Relaxed structures from a DFT study of a Si dangling bond (backed by three Si, a centre of the Pb family) near the interface of Si2N2O on Si(001)

They can include metastable forms and reference structures, such as a clean host or a free molecule. Learned potentials proposed many of the starting structures, and made any amorphous part.

A reaction's end (H8N50O25Si161), relaxed in HSE06:
244
Lattice="11.5491 0 0 0 11.5491 0 -0.0578 0.2343 28.0609" pbc="T T T"
O 7.346 7.487 0.101
N 11.328 0.226 0.167
N 3.507 3.323 0.371
Si 9.506 3.908 0.727
Si 6.546 11.495 0.675
Si 1.38 0.329 0.893
Si 5.102 3.69 0.941
Si 5.883 7.633 0.861
Si 1.359 7.758 0.907
Si 9.705 0.099 0.98
Si 10.474 7.803 1.012
Si 2.082 4.014 1.144
Si 1.889 9.801 2.04
Si 5.818 1.805 2.124
Si 9.621 5.864 2.094
Si 5.958 9.648 2.094
Si 5.581 5.712 2.191
Si 9.53 2.058 2.254
Si 9.754 9.678 2.257
Si 1.671 2.08 2.413
Si 1.918 5.974 2.367
Si 3.892 9.756 3.375
Si 3.804 1.911 3.487
Si 7.638 5.812 3.453
Si 7.629 1.988 3.6
Si 11.472 5.772 3.604
Si 7.779 9.617 3.57
Si 0.089 9.745 3.62
Si 11.36 2.039 3.747
Si 3.821 5.927 3.692
Si 3.819 0.041 4.886
Si 3.827 3.877 4.867
Si 7.666 3.936 4.903
Si 7.675 7.703 4.915
Si 11.526 7.763 4.919
Si 3.857 7.896 4.912
Si 7.692 11.577 4.914
Si 11.507 0.073 5.015
Si 11.472 3.944 5.054
Si 1.919 0.069 6.298
Si 5.747 0.058 6.255
Si 1.924 3.891 6.272
Si 5.733 3.933 6.251
Si 9.536 3.935 6.341
Si 9.596 7.748 6.299
Si 1.917 7.784 6.273
Si 5.756 7.799 6.298
Si 9.572 11.591 6.337
Si 5.749 2.005 7.61
Si 1.93 5.824 7.612
Si 5.721 5.838 7.636
Si 1.913 1.994 7.653
Si 9.57 1.992 7.668
Si 9.576 5.839 7.693
Si 1.889 9.696 7.656
Si 5.743 9.72 7.661
Si 9.567 9.673 7.688
Si 3.836 2.019 8.997
Si 7.644 2.002 9.013
Si 11.52 1.997 8.996
Si 0.002 5.797 8.983
Si 3.81 5.814 9.017
Si 7.635 5.831 9.025
Si 3.813 9.715 9.026
Si 7.638 9.717 9.044
Si 11.523 9.686 9.022
Si -0.004 7.718 10.324
Si 3.807 7.752 10.334
Si 3.82 0.127 10.376
Si 7.636 0.109 10.399
Si 11.521 0.09 10.363
Si -0.02 3.895 10.398
Si 3.804 3.9 10.419
Si 7.644 3.9 10.41
Si 7.625 7.765 10.35
Si 9.595 7.729 11.621
Si 1.894 0.165 11.736
Si 1.903 7.748 11.706
Si 5.704 7.731 11.704
Si 9.592 11.629 11.707
Si 5.713 0.134 11.779
Si 1.879 3.892 11.815
Si 5.718 3.884 11.795
Si 9.594 3.889 11.758
Si 9.617 9.642 12.949
Si 9.539 5.866 13.04
Si 1.894 9.736 12.959
Si 5.689 9.68 12.986
Si 9.606 1.952 13.14
Si 5.741 5.824 13.108
Si 1.898 5.852 13.128
Si 1.856 2.004 13.278
Si 5.71 2.019 13.267
Si 7.66 9.539 14.206
Si 3.767 9.71 14.337
Si -0.007 9.796 14.289
Si 11.45 5.974 14.381
Si 7.723 1.954 14.543
Si 3.845 5.823 14.502
Si 7.661 5.76 14.473
Si 3.772 1.983 14.718
Si 11.439 1.993 14.661
Si 7.66 11.367 15.589
Si 7.601 7.741 15.723
Si 3.781 7.822 15.721
Si 11.515 7.966 15.686
Si 11.13 4.131 15.773
Si 7.95 3.902 15.924
Si 3.796 11.441 15.921
Si 11.418 11.468 15.944
Si 3.928 4.021 16.07
H 1.123 4.424 16.296
Si 9.545 8.197 16.922
Si 5.853 10.693 16.9
Si 1.865 7.891 17.085
Si 5.664 8.178 17.055
Si 6.006 3.667 17.219
Si 9.356 11.095 17.172
Si 1.823 11.116 17.262
Si 2.111 4.714 17.515
Si 9.735 4.185 17.615
O 9.303 0.973 18.011
N 1.904 9.459 17.987
N 9.097 9.571 18.049
N 1.748 6.33 18.064
N 6.121 2.199 18.267
Si 9.762 6.53 18.442
O 5.326 7.252 18.413
O 1.573 3.523 18.486
N 1.945 0.671 18.609
N 6.333 4.689 18.632
Si 6.183 0.501 18.732
N 8.268 7.139 19.099
Si 1.744 2.209 19.433
Si 5.514 5.972 19.412
Si 8.873 1.484 19.475
Si 6.655 3.264 19.523
Si 8.306 8.832 19.474
N 11.03 7.062 19.618
N 4.877 11.223 19.607
Si 3.333 0.343 19.711
Si 1.113 6.581 19.706
Si 1.66 9.466 19.694
N 7.519 0.495 19.878
H 7.923 6.66 19.923
O 6.828 9.392 19.927
N 3.383 2.048 19.977
N 8.246 3.02 20.002
N 4.099 5.126 19.959
O 0.088 9.666 20.046
N 2.113 7.924 20.35
O 10.136 1.185 20.447
N 2.539 10.633 20.61
Si 4.125 3.413 20.661
Si 10.849 8.402 20.709
N 1.352 5.322 20.783
O 6.247 6.469 20.831
Si 5.535 10.023 20.752
N 0.815 2.508 20.931
O 5.712 3.133 20.852
N 9.233 8.789 20.937
Si 3.012 5.482 21.23
N 4.74 8.606 21.437
Si 7.518 0.343 21.59
Si 10.854 2.077 21.593
Si 8.444 3.262 21.708
O 10.055 3.5 21.804
Si 1.352 3.912 21.791
Si 3.092 8.144 21.806
N 3.07 3.892 21.872
N 6.047 11.147 21.991
Si 5.909 7.455 22.107
H 7.702 4.428 22.164
O -0.035 8.174 22.18
Si 2.437 10.783 22.286
N 8.73 10.978 22.34
N 8.055 1.765 22.504
N 3.087 6.589 22.501
Si 8.692 9.294 22.476
N 7.176 8.476 22.738
O 3.632 11.722 22.734
O 1.097 11.441 22.841
N 2.591 9.26 22.989
Si 5.152 0.33 23.225
N 10.767 1.422 23.212
Si 9.155 0.713 23.41
N 5.175 2.04 23.395
H 6.05 2.544 23.42
N 0.811 4.266 23.435
N 5.391 6.397 23.474
H 6.794 8.814 23.62
Si 11.095 8.067 23.741
Si 0.824 1.095 23.891
O 7.951 6.059 23.878
N 9.737 9.124 23.912
N 2.203 2.141 23.961
Si 3.784 5.98 23.987
N 10.53 6.495 23.955
Si 3.874 2.611 24.305
N 3.499 4.323 24.441
Si 11.316 5.096 24.425
Si 6.533 5.981 24.626
Si 2.184 9.352 24.643
Si 1.894 3.695 24.679
Si 9.209 5.939 24.839
N 0.876 8.203 24.838
N 5.42 11.361 24.823
H 1.745 10.682 24.944
N 8.538 11.571 24.908
N 9.877 4.353 25.029
H 5.205 10.423 25.131
O 6.552 4.491 25.259
Si 9.219 10.038 25.278
N 3.209 6.798 25.399
O 0.571 0.719 25.451
O 3.438 9.305 25.744
O 6.442 7.136 25.774
N 0.696 5.511 25.862
Si 1.514 6.977 25.866
N 4.13 2.08 25.972
Si 5.426 0.985 26.07
N 6.873 1.962 26.144
O 8.101 9.193 26.116
N 9.8 1.741 26.328
N 1.642 3.235 26.341
O 8.912 6.682 26.254
O 10.426 10.492 26.277
Si 8.264 0.983 26.371
Si 10.982 0.479 26.541
Si 9.769 3.433 26.456
Si 6.885 3.624 26.614
Si 7.706 7.715 26.609
Si 3.54 7.95 26.65
Si 2.946 2.429 27.152
Si 0.806 4.412 27.259
N 8.381 3.879 27.378
N 1.98 7.662 27.388
O 5.454 11.677 27.463
O 5.798 4.215 27.61
N 10.796 3.987 27.702
O 4.702 8.019 27.734
H 10.009 8.173 27.663
O 2.407 1.012 27.797
N 8.145 0.293 28.006
